Relaxed structures from a DFT study of these cases:
- (2,4-dimethylpentadienyl)(ethylcyclopentadienyl)ruthenium adsorbed on a full inhibitor layer of trimethoxy(propyl)silane (bound by Si(nPr)(OMe)3 + H* → SiC5H13O2* + CH4O; 2.8 per nm²) on amorphous SiO2 with 4.1 OH per nm²
- the reaction O-H* + Ru(EtCp)(dmpd) → O-Ru(EtCp)* + Hdmpd (Ru(EtCp)(dmpd) = (2,4-dimethylpentadienyl)(ethylcyclopentadienyl)ruthenium) at a full inhibitor layer of trimethoxy(propyl)silane (bound by Si(nPr)(OMe)3 + H* → SiC5H13O2* + CH4O; 2.8 per nm²) on amorphous SiO2 with 4.1 OH per nm²
- the reaction O-[C5H13O2Si]* + Ru(EtCp)(dmpd) → O-Ru(EtCp)* + [C5H13O2Si]dmpd (Ru(EtCp)(dmpd) = (2,4-dimethylpentadienyl)(ethylcyclopentadienyl)ruthenium) at a full inhibitor layer of trimethoxy(propyl)silane (bound by Si(nPr)(OMe)3 + H* → SiC5H13O2* + CH4O; 2.8 per nm²) on amorphous SiO2 with 4.1 OH per nm²
- (2,4-dimethylpentadienyl)(ethylcyclopentadienyl)ruthenium adsorbed on a full inhibitor layer of trimethoxy(propyl)silane (bound by Si(nPr)(OMe)3 + H* → SiC5H13O2* + CH4O; 2.8 per nm²), less one molecule per cell, on amorphous SiO2 with 4.1 OH per nm²
- the reaction O-H* + Ru(EtCp)(dmpd) → O-Ru(EtCp)* + Hdmpd (Ru(EtCp)(dmpd) = (2,4-dimethylpentadienyl)(ethylcyclopentadienyl)ruthenium) at a full inhibitor layer of trimethoxy(propyl)silane (bound by Si(nPr)(OMe)3 + H* → SiC5H13O2* + CH4O; 2.8 per nm²), less one molecule per cell, on amorphous SiO2 with 4.1 OH per nm²
- the reaction O-[C5H13O2Si]* + Ru(EtCp)(dmpd) → O-Ru(EtCp)* + [C5H13O2Si]dmpd (Ru(EtCp)(dmpd) = (2,4-dimethylpentadienyl)(ethylcyclopentadienyl)ruthenium) at a full inhibitor layer of trimethoxy(propyl)silane (bound by Si(nPr)(OMe)3 + H* → SiC5H13O2* + CH4O; 2.8 per nm²), less one molecule per cell, on amorphous SiO2 with 4.1 OH per nm²

They can include metastable forms and reference structures, such as a clean host or a free molecule. Learned potentials proposed many of the starting structures, and made any amorphous part.

A slab (C29H68O66RuSi32), relaxed in r2SCAN+rVV10 with the first 34 atoms held:
196
Lattice="12.0481 0 0 -0.1842 12.0409 0 0 0 30" pbc="T T F"
H 6.495 8.504 6
H 1.397 2.37 6.221
H 5.891 4.253 6.189
H 11.44 11.547 6.236
O 0.269 11.591 6.618
O 0.771 2.226 6.933
O 8.161 3.645 7.092
H 10.633 4.226 7.212
Si 6.606 3.958 7.436
Si 6.571 8.685 7.449
Si 0.771 0.764 7.654
O 7.192 10.182 7.744
H 2.94 4.14 7.884
Si 9.444 3.98 8.027
O 5.941 2.668 8.148
O 7.549 7.546 8.092
O 5.076 8.57 8.086
O 2.237 0.405 8.21
O 6.488 5.182 8.481
O 9.145 0.083 8.704
O 11.695 0.874 8.784
O 9.067 5.368 8.81
O 3.884 10.753 8.875
O 9.703 2.679 8.951
Si 7.654 6.183 8.968
Si 7.948 10.878 9.001
Si 3.326 0.06 9.346
Si 10.2 1.178 9.301
Si 4.285 9.267 9.312
O 8.806 9.659 9.647
O 2.968 8.441 9.835
O 6.863 11.426 10.101
O 5.329 9.28 10.562
O 2.308 11.819 10.685
Si 3.017 4.302 9.333
O 3.022 5.897 9.475
O 4.474 1.162 9.663
Si 5.366 2.513 9.663
O 4.384 3.742 9.991
O 1.803 3.613 10.159
O 7.307 6.466 10.517
Si 2.85 7.026 10.588
O 6.559 2.625 10.773
O 10.347 1.088 10.902
Si 9.21 9.471 11.21
O 1.411 6.786 11.304
O 10.692 10.019 11.458
O 11.75 3.261 11.576
O 4.132 7.042 11.596
Si 1.322 3.325 11.682
O 9.025 7.956 11.72
Si 7.123 11.471 11.714
O 9.068 3.16 11.847
Si 10.491 2.324 11.936
Si 4.978 8.405 11.92
O 7.968 0.855 12.035
Si 7.603 2.418 11.993
Si 7.668 7.096 11.956
Si 2.005 0.307 12.13
O 8.187 10.344 12.094
O 1.994 1.937 12.211
O 0.313 11.851 12.335
O 6.416 7.983 12.516
O 1.727 4.58 12.658
Si 1.187 6.12 12.776
Si 11.421 10.624 12.766
O 5.913 11.302 12.78
O 4.004 9.271 12.87
O 7.947 5.96 13.045
O 2.755 11.63 13.24
O 0.274 9.386 13.284
O 10.748 1.803 13.429
O 11.737 6.086 13.407
O 7.056 2.771 13.473
H 9.316 3.907 13.61
O 1.941 7.208 13.738
O 10.348 11.242 13.826
Si 3.36 10.301 13.937
Si 1.135 8.514 14.339
Si 5.952 11.314 14.426
Si 10.266 0.678 14.488
O 9.272 4.259 14.509
Si 8.564 5.719 14.525
O 8.735 1.055 14.837
O 9.691 6.851 14.845
Si 7.358 1.932 14.86
Si 11.271 6.535 14.927
O 2.29 9.509 14.867
O 4.523 10.763 14.942
O 6.219 0.783 14.967
O 7.08 10.336 15.038
H 3.845 3.652 15.352
O 0.057 7.878 15.365
H 4.371 7.45 15.483
H 3.649 1.253 15.573
O 7.44 5.678 15.686
O 11.11 0.765 15.849
O 1.63 1.02 15.847
H 4.851 5.037 15.766
H 2.428 5.661 15.752
H 10.137 9.653 15.809
H 7.205 3.84 16.047
O 11.583 5.4 16.01
H 7.022 6.525 15.962
O 7.209 2.873 16.148
C 4.088 4.357 16.152
O 6.199 8.062 16.217
C 2.956 0.979 16.367
C 4.79 7.897 16.387
Si 7.026 9.466 16.442
H 1.559 3.36 16.493
C 2.839 5.103 16.602
H 4.293 8.849 16.572
Si 0.393 0.353 16.682
O 0.313 10.761 16.666
H 3.04 12.018 16.717
H 10.147 3.034 16.78
O 8.492 8.891 16.805
C 9.66 9.702 16.785
H 4.531 3.798 16.98
H 9.435 10.749 17.02
H 3.063 1.69 17.189
C 1.767 4.181 17.191
H 4.618 7.233 17.233
H 3.094 5.855 17.354
H 2.118 10.053 17.425
H 9.2 4.353 17.485
Si 0.167 5.037 17.478
H 0.741 8.947 17.509
H 10.353 9.323 17.534
C 1.042 9.99 17.612
H 5.269 10.717 17.629
H 6.777 11.575 17.575
C 9.936 3.575 17.703
C 6.35 10.582 17.766
H 2.138 3.723 18.115
H 4.953 1.559 18.171
H 6.748 5.038 18.179
O 11.114 4.135 18.273
C 0.271 0.966 18.42
H 0.228 2.06 18.408
H 7.522 2.222 18.408
H 9.515 2.887 18.436
O 0.415 6.386 18.367
H 10.52 7.172 18.397
H 0.843 10.321 18.636
H 10.193 0.638 18.659
H 5.112 5.629 18.68
H 1.198 0.711 18.951
C 6.032 5.151 18.989
H 6.375 8.017 18.981
C 5.492 1.639 19.102
C 11.38 7.003 19.056
C 11.118 0.423 19.206
C 6.88 1.956 19.233
C 6.65 10.164 19.21
H 7.735 10.089 19.345
H 10.989 11.372 19.276
H 11.724 7.966 19.435
H 3.41 11.243 19.408
H 4.915 8.883 19.461
H 8.638 5.131 19.634
H 3.602 5.191 19.599
C 6.001 8.841 19.594
H 11.056 6.383 19.895
H 6.312 10.956 19.885
H 2.877 1.493 20.151
Ru 5.661 3.46 20.274
C 6.606 5.403 20.272
H 8.288 6.727 20.285
C 4.979 1.372 20.418
C 3.747 4.456 20.38
C 8.082 5.658 20.411
H 10.921 2.109 20.549
C 3.222 11.463 20.462
C 11.035 1.023 20.604
C 7.23 1.88 20.609
H 2.858 3.853 20.56
H 6.195 8.584 20.637
C 3.594 0.914 20.741
H 2.206 11.141 20.7
H 8.204 2.082 21.028
H 3.916 10.863 21.053
H 10.194 0.615 21.169
H 11.95 0.819 21.168
C 6.061 1.519 21.337
H 8.466 5.347 21.384
C 5.827 5.289 21.462
C 4.507 4.754 21.553
H 3.376 1.126 21.792
H 5.991 1.39 22.408
H 6.369 5.389 22.399
H 3.337 3.507 22.847
C 3.991 4.378 22.916
H 3.395 5.197 23.332
H 4.798 4.154 23.615

A slab (C15H48O66Si32), relaxed in r2SCAN+rVV10 with the first 34 atoms held:
161
Lattice="12.0481 0 0 -0.1842 12.0409 0 0 0 30" pbc="T T F"
H 6.495 8.504 6
H 1.397 2.37 6.221
H 5.891 4.253 6.189
H 11.44 11.547 6.235
O 0.269 11.591 6.618
O 0.771 2.226 6.933
O 8.161 3.645 7.092
H 10.633 4.226 7.212
Si 6.606 3.958 7.436
Si 6.571 8.685 7.449
Si 0.771 0.764 7.654
O 7.192 10.182 7.744
H 2.94 4.14 7.884
Si 9.444 3.98 8.027
O 5.941 2.668 8.148
O 7.549 7.546 8.092
O 5.076 8.57 8.086
O 2.237 0.405 8.21
O 6.488 5.182 8.481
O 9.145 0.083 8.704
O 11.695 0.874 8.784
O 9.067 5.368 8.81
O 3.884 10.753 8.875
O 9.703 2.679 8.951
Si 7.654 6.183 8.968
Si 7.948 10.878 9.001
Si 3.326 0.06 9.346
Si 10.2 1.178 9.301
Si 4.285 9.267 9.312
O 8.806 9.659 9.647
O 2.968 8.441 9.835
O 6.863 11.426 10.101
O 5.329 9.28 10.562
O 2.308 11.819 10.685
Si 3.021 4.303 9.33
O 3.039 5.897 9.471
O 4.476 1.159 9.664
Si 5.367 2.511 9.663
O 4.381 3.736 9.995
O 1.797 3.617 10.146
O 7.316 6.461 10.521
Si 2.855 7.024 10.582
O 6.562 2.629 10.768
O 10.349 1.09 10.903
Si 9.192 9.485 11.22
O 1.412 6.772 11.286
O 10.659 10.062 11.492
O 11.752 3.259 11.579
O 4.129 7.047 11.6
Si 1.323 3.325 11.668
O 9.029 7.966 11.723
Si 7.102 11.481 11.719
Si 10.491 2.322 11.942
O 9.069 3.158 11.851
Si 4.984 8.405 11.924
O 7.963 0.859 12.032
Si 7.6 2.423 11.995
Si 7.682 7.092 11.96
Si 1.995 0.303 12.118
O 8.15 10.338 12.102
O 1.996 1.935 12.196
O 0.303 11.86 12.346
O 6.42 7.968 12.515
O 1.745 4.574 12.646
Si 1.196 6.113 12.761
Si 11.399 10.646 12.804
O 5.883 11.336 12.78
O 4.024 9.269 12.893
O 7.99 5.962 13.048
O 2.739 11.616 13.223
O 0.241 9.39 13.301
O 10.75 1.816 13.441
O 11.749 6.064 13.393
O 7.042 2.796 13.464
H 9.315 3.864 13.607
O 1.941 7.214 13.715
Si 3.348 10.301 13.942
O 10.361 11.28 13.889
Si 1.124 8.507 14.329
Si 5.905 11.366 14.43
Si 10.245 0.724 14.529
O 9.29 4.218 14.505
Si 8.589 5.681 14.528
H 1.353 1.015 14.603
O 8.695 1.074 14.814
Si 7.327 1.967 14.865
Si 11.317 6.478 14.931
O 9.733 6.778 14.9
O 2.266 9.513 14.861
O 6.175 0.832 14.961
O 7.028 10.386 15.046
O 4.48 10.808 14.956
H 1.254 2.709 15.098
H 4.375 7.348 15.142
H 2.814 1.841 15.168
C 1.737 1.751 15.311
O 0.073 7.844 15.363
H 2.259 4.628 15.508
H 4.736 4.673 15.648
O 7.439 5.641 15.663
O 11.032 0.873 15.916
H 6.98 6.492 15.857
O 11.711 5.331 15.978
O 6.159 7.982 15.953
H 7.211 3.867 16.067
C 4.759 7.735 16.088
O 7.184 2.899 16.156
H 10.394 9.195 16.22
H 9.362 10.627 16.231
H 4.214 8.642 16.35
Si 6.942 9.375 16.344
C 2.726 4.941 16.447
H 2.756 6.035 16.405
H 4.115 3.281 16.537
C 4.137 4.373 16.511
O 1.475 1.35 16.648
O 8.424 8.814 16.662
C 9.558 9.672 16.722
O 0.193 10.92 16.79
H 4.608 6.99 16.868
Si 0.136 0.487 17.008
H 9.663 3.198 17.11
H 4.66 4.699 17.415
H 9.345 4.912 17.435
H 2.112 10.437 17.432
Si 0.132 5.153 17.549
H 0.913 9.122 17.457
C 1.852 4.498 17.628
C 1.069 10.185 17.642
H 1.812 3.405 17.664
H 5.107 10.367 17.661
H 9.825 9.859 17.764
C 6.191 10.268 17.789
H 6.576 11.295 17.756
H 9.191 0.297 17.91
C 9.755 3.989 17.855
H 10.203 7.292 17.873
O 11.116 4.142 18.252
O 0.093 6.612 18.291
H 2.307 4.825 18.57
H 6.369 7.536 18.613
H 9.168 3.725 18.736
C 10.914 7.2 18.702
H 0.859 10.389 18.697
C 11.79 0.894 18.767
H 11.566 1.965 18.817
C 9.294 0.437 18.989
H 11.127 8.199 19.083
H 9.065 1.482 19.198
H 4.851 8.239 19.185
C 6.513 9.637 19.153
H 0.697 0.781 19.298
C 5.935 8.238 19.33
H 7.599 9.594 19.283
H 10.69 11.054 19.341
C 10.695 0.086 19.473
H 10.451 6.608 19.497
H 8.354 11.865 19.483
H 6.133 10.288 19.946
H 6.137 7.853 20.33
H 10.753 0.267 20.551

A slab (C29H68O66RuSi32), relaxed in r2SCAN+rVV10 with the first 34 atoms held:
196
Lattice="12.0481 0 0 -0.1842 12.0409 0 0 0 30" pbc="T T F"
H 6.495 8.504 6
H 1.397 2.37 6.221
H 5.891 4.253 6.189
H 11.44 11.547 6.236
O 0.269 11.591 6.618
O 0.771 2.226 6.933
O 8.161 3.645 7.092
H 10.633 4.226 7.212
Si 6.606 3.958 7.436
Si 6.571 8.685 7.449
Si 0.771 0.764 7.654
O 7.192 10.182 7.744
H 2.94 4.14 7.884
Si 9.444 3.98 8.027
O 5.941 2.668 8.148
O 7.549 7.546 8.092
O 5.076 8.57 8.086
O 2.237 0.405 8.21
O 6.488 5.182 8.481
O 9.145 0.083 8.704
O 11.695 0.874 8.784
O 9.067 5.368 8.81
O 3.884 10.753 8.875
O 9.703 2.679 8.951
Si 7.654 6.183 8.968
Si 7.948 10.878 9.001
Si 3.326 0.06 9.346
Si 10.2 1.178 9.301
Si 4.285 9.267 9.312
O 8.806 9.659 9.647
O 2.968 8.441 9.835
O 6.863 11.426 10.101
O 5.329 9.28 10.562
O 2.308 11.819 10.685
Si 2.999 4.303 9.333
O 3.002 5.897 9.486
O 4.473 1.163 9.665
Si 5.364 2.519 9.672
O 4.363 3.739 9.989
O 1.774 3.62 10.157
O 7.296 6.49 10.498
Si 2.848 7.03 10.597
O 6.519 2.648 10.819
O 10.352 1.115 10.904
Si 9.209 9.491 11.206
O 1.416 6.782 11.334
O 10.691 10.057 11.413
O 11.742 3.263 11.636
O 4.135 7.043 11.601
Si 1.31 3.326 11.684
O 9.049 7.977 11.711
Si 7.125 11.493 11.718
O 9.038 3.177 11.82
Si 7.721 7.068 11.934
Si 5.014 8.388 11.919
O 7.96 0.878 12.013
Si 7.593 2.446 12.029
Si 10.444 2.352 11.959
Si 2.002 0.325 12.112
O 8.189 10.361 12.1
O 2.019 1.953 12.211
O 0.296 11.917 12.308
O 6.448 7.928 12.516
O 1.75 4.565 12.67
Si 11.454 10.643 12.704
Si 1.194 6.095 12.797
O 5.928 11.328 12.807
O 8.141 5.865 12.898
O 4.05 9.272 12.877
O 0.392 9.421 13.11
O 2.729 11.638 13.235
O 10.692 1.776 13.443
O 11.751 6.029 13.449
O 7.059 2.749 13.532
O 1.938 7.183 13.77
O 10.398 11.191 13.821
Si 3.363 10.307 13.912
Si 1.142 8.544 14.241
Si 10.204 0.616 14.454
Si 8.479 5.767 14.484
Si 5.915 11.358 14.451
O 8.647 0.9 14.75
H 5.013 3.201 14.817
O 9.664 6.856 14.803
O 2.284 9.51 14.829
Si 7.357 1.897 14.931
Si 11.245 6.607 14.904
O 4.478 10.811 14.939
O 6.135 0.823 15.02
O 9.111 4.364 14.953
H 1.87 2.147 15.074
O 7.016 10.384 15.121
H 0.287 2.971 15.168
O 7.064 6.157 15.169
O -0.04 8.032 15.21
H 5.406 8.027 15.378
H 9.764 9.362 15.425
H 8.534 3.815 15.554
H 4.573 5.668 15.624
C 1.206 2.74 15.711
C 4.64 3.468 15.794
O 10.944 0.72 15.874
H 1.703 3.674 15.969
H 6.821 5.652 15.959
O 7.45 2.828 16.219
C 4.425 4.787 16.228
O 11.729 5.683 16.152
H 3.955 8.494 16.304
C 4.992 8.169 16.379
H 2.856 11.939 16.36
C 9.623 9.321 16.502
O 0.861 11.427 16.576
Si 7.097 9.858 16.679
H 4.378 1.489 16.807
O 8.33 8.805 16.821
O 0.914 2.049 16.93
C 4.331 2.564 16.862
H 5.034 7.212 16.902
H 10.367 8.662 16.936
H 9.764 10.328 16.911
Si 0.08 0.649 16.967
O 5.721 9.123 17.136
H 2.539 10.391 17.147
C 2.202 11.421 17.062
H 2.113 7.278 17.179
H 7.855 6.235 17.429
H 8.172 11.899 17.365
Ru 5.981 3.809 17.555
C 3.996 4.719 17.593
H 0.89 8.437 17.625
H 8.505 4.56 17.726
Si -0.015 6.17 17.688
C 7.394 11.279 17.824
H 6.503 11.914 17.841
C 7.708 5.266 17.895
C 1.308 7.462 17.903
C 3.865 3.337 17.969
H 2.286 11.907 18.041
H 8.55 1.872 18.108
H 11.094 3.463 18.137
H 3.727 5.563 18.212
O 10.566 6.674 18.211
H 10.451 11.652 18.53
C 11.391 0.398 18.649
O 0.488 4.893 18.573
H 2.152 2.506 18.716
H 6.193 7.264 18.716
H 3.743 8.543 18.807
H 10.829 1.293 18.925
C 8.412 2.424 19.038
H 9.019 3.321 18.991
C 11.61 3.903 18.993
C 6.875 5.244 19.019
C 3.133 2.758 19.136
H 8.676 10.183 19.164
C 7.818 10.861 19.239
H 5.893 0.839 19.297
C 6.966 2.734 19.315
C 1.889 7.521 19.324
C 10.282 7.464 19.346
H 9.222 7.722 19.315
H 10.861 8.395 19.344
H 3.589 1.805 19.41
H 2.468 9.612 19.375
H 0.113 3.115 19.506
C 6.236 6.512 19.503
C 2.918 8.628 19.519
H 6.365 9.279 19.542
H 0.613 11.111 19.531
H 2.338 6.555 19.571
C 6.503 4.024 19.65
H 10.874 4.332 19.681
C 0.281 0 19.791
H 8.179 11.735 19.789
H 1.064 0.755 19.922
H 8.799 1.813 19.86
H 5.233 6.347 19.902
C 6.208 1.615 19.992
C 6.72 10.176 20.045
H 2.355 4.537 20.079
H 1.079 7.65 20.052
H 5.855 10.83 20.174
H 6.845 6.926 20.313
H 10.494 6.922 20.275
C 2.916 3.644 20.353
H 5.685 4.106 20.357
H 5.321 1.989 20.501
H 3.344 8.602 20.526
H 6.843 1.131 20.74
H 3.845 3.951 20.834
H 7.079 9.897 21.039
H 10.628 11.084 21.006
H 2.328 3.106 21.1
C 11.398 11.853 21.107
H 11.083 0.739 21.404
H 0.02 11.558 21.917

A slab (C22H56O66RuSi32), relaxed in r2SCAN+rVV10 with the first 34 atoms held:
177
Lattice="12.0481 0 0 -0.1842 12.0409 0 0 0 30" pbc="T T F"
H 6.495 8.504 6
H 1.397 2.37 6.221
H 5.891 4.253 6.189
H 11.44 11.547 6.236
O 0.269 11.591 6.618
O 0.771 2.226 6.933
O 8.161 3.645 7.092
H 10.633 4.226 7.212
Si 6.606 3.958 7.436
Si 6.571 8.685 7.449
Si 0.771 0.764 7.654
O 7.192 10.182 7.744
H 2.94 4.14 7.884
Si 9.444 3.98 8.027
O 5.941 2.668 8.148
O 7.549 7.546 8.092
O 5.076 8.57 8.086
O 2.237 0.405 8.21
O 6.488 5.182 8.481
O 9.145 0.083 8.704
O 11.695 0.874 8.784
O 9.067 5.368 8.81
O 3.884 10.753 8.875
O 9.703 2.679 8.951
Si 7.654 6.183 8.968
Si 7.948 10.878 9.001
Si 3.326 0.06 9.346
Si 10.2 1.178 9.301
Si 4.285 9.267 9.312
O 8.806 9.659 9.647
O 2.968 8.441 9.835
O 6.863 11.426 10.101
O 5.329 9.28 10.562
O 2.308 11.819 10.685
Si 2.988 4.305 9.329
O 2.984 5.895 9.506
O 4.469 1.166 9.661
Si 5.349 2.524 9.663
O 4.354 3.746 9.988
O 1.765 3.599 10.124
O 7.301 6.464 10.519
Si 2.835 7.041 10.604
O 6.498 2.661 10.811
O 10.328 1.072 10.9
Si 9.224 9.47 11.205
O 1.397 6.839 11.332
O 10.728 9.964 11.439
O 11.704 3.264 11.55
Si 1.266 3.327 11.643
O 4.121 7.058 11.61
O 9.034 3.165 11.7
O 9.007 7.964 11.733
Si 7.13 11.476 11.718
Si 10.43 2.344 11.913
Si 4.973 8.424 11.932
Si 7.598 2.464 11.984
Si 7.663 7.086 11.961
Si 1.993 0.314 12.117
O 7.891 0.885 12.065
O 8.247 10.393 12.085
O 1.957 1.947 12.186
O 0.311 11.837 12.311
O 6.406 7.965 12.527
O 1.655 4.593 12.608
Si 11.453 10.586 12.74
H 4.291 4.543 12.759
Si 1.179 6.143 12.79
O 5.946 11.208 12.793
O 3.998 9.29 12.886
O 7.964 5.93 13.037
O 2.741 11.663 13.246
O 0.33 9.364 13.257
O 10.71 1.769 13.384
O 7.187 2.854 13.511
O 11.753 6.141 13.466
C 4.2 4.415 13.828
O 1.966 7.198 13.766
O 10.392 11.187 13.816
Si 3.365 10.34 13.954
H 4.09 2.176 14.086
O 9.625 4.293 14.255
Si 1.181 8.521 14.343
Si 8.731 5.643 14.422
Si 5.968 11.324 14.438
Si 10.294 0.628 14.45
C 4.112 3.162 14.529
H 4.321 6.514 14.562
H 0.167 3.212 14.672
O 8.757 0.936 14.812
H 1.699 2.324 14.798
C 4.24 5.464 14.789
O 9.685 6.904 14.821
O 6.233 0.826 14.862
Si 7.449 1.901 14.884
O 2.302 9.536 14.888
O 4.517 10.828 14.948
H 10.258 4.113 14.96
Si 11.273 6.627 14.965
Ru 5.858 4.145 15.07
O 7.08 10.416 15.168
C 1.058 3.064 15.285
H 1.604 4.003 15.351
O 0.097 7.937 15.401
H 5.757 8.108 15.428
O 7.643 5.385 15.62
H 9.979 9.765 15.716
O 11.144 0.759 15.795
C 4.12 3.432 15.939
O 7.378 2.935 16.076
H 7.853 4.51 16.071
C 4.206 4.867 16.103
O 11.514 5.466 16.071
O 1.499 0.073 16.485
C 5.492 8.022 16.488
H 4.429 1.457 16.598
O 0.705 2.652 16.603
H 4.407 7.923 16.569
C 9.8 9.734 16.791
Si 7.169 10.078 16.793
Si 0.279 1.094 16.858
H 5.975 7.126 16.885
C 4.062 2.398 17.015
H 4.223 5.396 17.044
H 3.086 11.202 16.972
O 8.508 9.196 17.064
O 5.888 9.173 17.219
H 9.9 10.748 17.196
H 8.137 0.257 17.306
H 3.006 2.238 17.261
H 9.587 3.277 17.267
H 10.543 9.086 17.251
C 2.114 11.399 17.421
H 1.856 6.355 17.469
H 6.423 0.157 17.593
Si 11.66 5.566 17.718
H 1.643 10.442 17.664
C 7.182 11.662 17.76
H 5.891 2.921 18.048
H 1.865 4.686 18.005
H 8.948 4.753 18.036
O 10.842 6.936 18.064
C 9.618 3.895 18.169
C 1.393 5.659 18.182
C 4.837 2.756 18.278
H 2.266 11.965 18.344
O 10.947 4.306 18.458
C 11.741 0.947 18.606
H 10.707 1.315 18.623
H 4.437 3.658 18.746
H 11.494 11.926 18.878
H 4.765 1.948 19.01
H 9.248 3.299 19.005
H 9.216 7.739 19.002
H 3.522 7.174 19.182
H 0.651 2.743 19.312
C 10.154 7.249 19.267
C 7.446 11.532 19.266
H 8.365 10.959 19.431
C 1.661 6.148 19.611
H 7.816 0.489 19.68
H 1.516 1.277 19.738
C 0.515 1.714 19.651
H 3.732 5.51 19.729
H 6.121 9.86 19.681
H 1.094 7.067 19.794
C 3.138 6.416 19.871
H 9.946 6.35 19.855
H 10.755 7.932 19.874
H 5.368 11.439 19.863
C 6.295 10.881 20.023
H 1.285 5.41 20.327
H 3.312 6.771 20.888
C 11.891 1.717 21.018
H 10.914 2.202 20.959
H 6.49 10.857 21.097
H 11.736 0.699 21.383
H 0.439 2.254 21.759

A slab (C15H48O66Si32), relaxed in r2SCAN+rVV10 with the first 34 atoms held:
161
Lattice="12.0481 0 0 -0.1842 12.0409 0 0 0 30" pbc="T T F"
H 6.495 8.504 6
H 1.397 2.37 6.221
H 5.891 4.253 6.189
H 11.44 11.547 6.236
O 0.269 11.591 6.618
O 0.771 2.226 6.933
O 8.161 3.645 7.092
H 10.633 4.226 7.212
Si 6.606 3.958 7.436
Si 6.571 8.685 7.449
Si 0.771 0.764 7.654
O 7.192 10.182 7.744
H 2.94 4.14 7.884
Si 9.444 3.98 8.027
O 5.941 2.668 8.148
O 7.549 7.546 8.092
O 5.076 8.57 8.086
O 2.237 0.405 8.21
O 6.488 5.182 8.481
O 9.145 0.083 8.704
O 11.695 0.874 8.784
O 9.067 5.368 8.81
O 3.884 10.753 8.875
O 9.703 2.679 8.951
Si 7.654 6.183 8.968
Si 7.948 10.878 9.001
Si 3.326 0.06 9.346
Si 10.2 1.178 9.301
Si 4.285 9.267 9.312
O 8.806 9.659 9.647
O 2.968 8.441 9.835
O 6.863 11.426 10.101
O 5.329 9.28 10.562
O 2.308 11.819 10.685
Si 3.005 4.301 9.327
O 3.004 5.893 9.492
O 4.47 1.162 9.659
Si 5.355 2.517 9.66
O 4.367 3.741 9.988
O 1.778 3.592 10.115
O 7.323 6.452 10.526
Si 2.84 7.034 10.591
O 6.528 2.631 10.778
O 10.337 1.093 10.902
Si 9.199 9.473 11.214
O 1.389 6.831 11.293
O 11.724 3.291 11.543
O 10.679 10.026 11.467
Si 1.296 3.339 11.643
O 4.115 7.054 11.611
O 9.031 3.189 11.739
O 9.02 7.962 11.739
Si 7.118 11.485 11.721
Si 10.442 2.373 11.888
Si 4.981 8.409 11.926
Si 7.592 2.452 11.985
Si 7.687 7.064 11.974
Si 1.967 0.327 12.103
O 7.937 0.877 12.05
O 8.184 10.355 12.096
O 1.972 1.958 12.195
O 0.261 11.912 12.289
O 6.412 7.939 12.523
O 1.722 4.607 12.586
Si 1.169 6.135 12.749
Si 11.402 10.671 12.759
O 5.923 11.27 12.799
O 4.014 9.29 12.88
O 8.023 5.923 13.054
O 2.673 11.632 13.234
O 0.306 9.465 13.265
O 10.678 1.905 13.408
O 11.716 6.083 13.373
O 7.07 2.833 13.465
O 1.898 7.217 13.738
O 10.333 11.305 13.818
Si 3.328 10.323 13.926
H 9.988 3.811 14.163
Si 1.117 8.547 14.321
Si 5.904 11.366 14.444
Si 10.252 0.748 14.469
Si 8.602 5.601 14.536
H 3.626 3.254 14.703
O 9.236 4.118 14.675
H 3.719 5.024 14.795
H 5.129 7.443 14.754
O 6.188 0.855 14.892
O 8.721 1.084 14.854
Si 7.35 1.985 14.854
Si 11.331 6.529 14.92
O 9.734 6.706 14.917
O 2.282 9.514 14.877
O 4.446 10.864 14.93
O 6.951 10.399 15.205
C 3.407 4.122 15.326
O -0.018 7.954 15.309
H 2.004 1.492 15.469
O 2.005 4.147 15.572
O 11.21 0.906 15.742
O 7.437 5.608 15.657
C 5.099 7.608 15.832
O 11.852 5.443 15.985
H 7.157 6.484 15.999
H 9.638 9.309 15.986
H 7.264 3.827 16.145
H 4.336 8.352 16.063
O 7.113 2.869 16.168
H 2.405 12.018 16.211
H 3.982 4.039 16.254
H 4.833 6.673 16.323
O 6.397 8.013 16.297
C 2.306 1.014 16.405
Si 6.771 9.592 16.638
Si 1.241 5.054 16.685
H 3.176 1.541 16.799
O 0.001 10.778 16.756
O 2.164 6.392 16.91
C 9.393 9.021 17.01
Si 11.898 0.307 17.088
H 9.331 7.933 17.072
H 5.794 0.373 17.271
O 1.257 1.087 17.372
O 8.171 9.608 17.443
H 1.88 10.154 17.372
H 4.5 10.17 17.376
H 0.569 8.968 17.512
C 0.827 10.02 17.633
H 10.185 9.377 17.665
C 5.505 10.312 17.786
H 0.206 3.356 18.023
H 2.721 8.05 17.964
H 9.73 0.356 18.106
C 2.539 6.989 18.137
C 5.689 11.788 18.163
C 0.87 4.19 18.273
H 2.681 3.021 18.37
C 10.732 0.574 18.499
H 3.461 6.541 18.518
H 6.7 11.944 18.553
H 10.727 1.651 18.714
H 5.557 9.694 18.692
H 0.69 10.303 18.681
H 3.829 0.083 18.817
H 0.281 4.857 18.916
H 1.76 6.889 18.9
C 2.085 3.651 19.036
C 4.848 0.214 19.191
H 2.734 4.477 19.344
H 4.982 1.272 19.43
H 10.673 10.761 19.6
C 10.752 11.834 19.801
H 1.075 1.985 19.955
H 4.751 11.686 20.121
H 11.762 12.003 20.191
C 1.685 2.837 20.259
H 8.898 0.001 20.494
H 2.558 2.453 20.791
C 9.912 0.18 20.86
H 1.1 3.441 20.958
H 9.992 1.242 21.105
H 9.861 11.65 21.78
